Relaxed structures from a DFT study of the aqueous cleavage of the Si-C bond of Si(OH)F2-CH3 (a cluster model of a low-k organosilicate) by HF2⁻; 3 further explicit waters

They can include metastable forms and fragments. Learned potentials proposed many of the starting structures.

The reactants' complex (1 C, 4 F, 11 H, 4 O and 1 Si atoms, charge -1, singlet), relaxed in B3LYP-D4 in a continuum of water:
21
pbc="F F F"
O 0.617 -0.821 -1.615
Si 0.783 0.768 -1.48
F 1.482 1.133 -0.058
F -0.667 1.468 -1.324
C 1.731 1.531 -2.842
F -3.064 -0.652 0.317
F -2.467 1.053 1.713
O -0.901 -2.174 -0.028
O 0.062 0.761 2.484
O 0.316 -1.963 2.432
H 0.021 -1.361 -0.986
H 1.224 1.358 -3.804
H 1.828 2.617 -2.685
H 2.74 1.093 -2.896
H -2.774 0.203 1.012
H -1.727 -1.645 0.095
H 0.596 1.036 1.721
H -0.459 -2.161 0.857
H -0.874 0.899 2.198
H 1.262 -2.169 2.389
H 0.271 -0.974 2.501

The products' complex (1 C, 4 F, 11 H, 4 O and 1 Si atoms, charge -1, singlet), relaxed in B3LYP-D4 in a continuum of water:
21
pbc="F F F"
O 0.219 0.074 1.538
Si 1.836 0.365 1.738
F 2.252 -1.221 1.29
F 2.793 0.93 0.529
C 0.695 0.221 -2.17
F 2.563 0.124 3.19
F 1.496 1.961 2.188
O -2.545 -0.564 -0.985
O -1.689 1.639 0.424
O -0.841 -2.182 0.449
H 0.821 -0.677 -1.549
H 1.643 0.456 -2.675
H 0.399 1.063 -1.53
H -0.088 0.039 -2.922
H -2.308 1.924 1.112
H -0.243 -2.643 -0.158
H -2.297 0.278 -0.527
H -0.043 -0.812 1.184
H -0.972 1.152 0.904
H -1.462 -1.678 -0.136
H -2.231 -0.451 -1.895

An intermediate (1 C, 4 F, 11 H, 4 O and 1 Si atoms, charge -1, singlet), relaxed in B3LYP-D4 in a continuum of water:
21
pbc="F F F"
O -0.348 0.503 1.268
Si 0.577 -0.814 0.759
F 0.896 -0.933 -0.857
F 2.027 0.168 0.901
C 1.255 -2.103 1.92
F -0.239 2.501 -2.138
F -0.913 -1.663 0.462
O -1.904 1.513 -0.73
O -2.638 -0.983 -1.516
O 2.224 2.361 -0.799
H -1.403 1.196 0.065
H 0.533 -2.898 2.153
H 2.151 -2.565 1.474
H 1.577 -1.63 2.862
H -2.01 -1.347 -0.853
H -2.244 0.673 -1.137
H -2.288 -1.264 -2.376
H -0.974 2.062 -1.543
H 0.188 1.255 1.562
H 2.169 1.582 -0.212
H 1.363 2.385 -1.262

An intermediate (1 C, 4 F, 11 H, 4 O and 1 Si atoms, charge -1, singlet), relaxed in B3LYP-D4 in a continuum of water:
21
pbc="F F F"
O 0.827 1.479 -0.975
Si -0.765 0.671 -1.078
F -1.496 2.244 -1.178
F -0.617 0.592 -2.801
C -2.434 -0.267 -1.041
F -0.854 0.804 0.756
F 0.147 -0.831 -0.913
O 0.942 -0.126 2.205
O 2.682 0.924 0.731
O 0.728 -2.447 1.095
H 1.989 1.14 0.011
H -3.278 0.403 -0.805
H -2.434 -1.066 -0.281
H -2.659 -0.743 -2.01
H 1.765 0.266 1.682
H -0.037 -2.973 1.377
H 0.158 0.285 1.689
H 3.29 0.282 0.332
H 0.713 2.438 -1.01
H 0.435 -1.967 0.282
H 0.899 -1.107 1.932

An intermediate (1 C, 4 F, 11 H, 4 O and 1 Si atoms, charge -1, singlet), relaxed in B3LYP-D4 in a continuum of water:
21
pbc="F F F"
O 0.056 -0.449 1.709
Si -1.42 -0.099 0.336
F -0.201 -0.509 -0.828
F -0.754 1.495 0.382
C -2.793 0.257 -0.917
F -2.345 0.258 1.721
F -1.717 -1.766 0.561
O 2.171 -1.764 -1.062
O 1.692 2.392 -0.314
O 2.559 0.102 0.98
H 2.625 -0.582 0.275
H -3.641 -0.436 -0.784
H -2.447 0.158 -1.958
H -3.188 1.279 -0.797
H 1.806 2.352 -1.275
H 1.251 -1.423 -1.005
H 2.12 -2.681 -0.754
H 0.768 2.097 -0.154
H 0.059 -1.388 1.955
H 1 -0.234 1.439
H 2.398 0.943 0.49
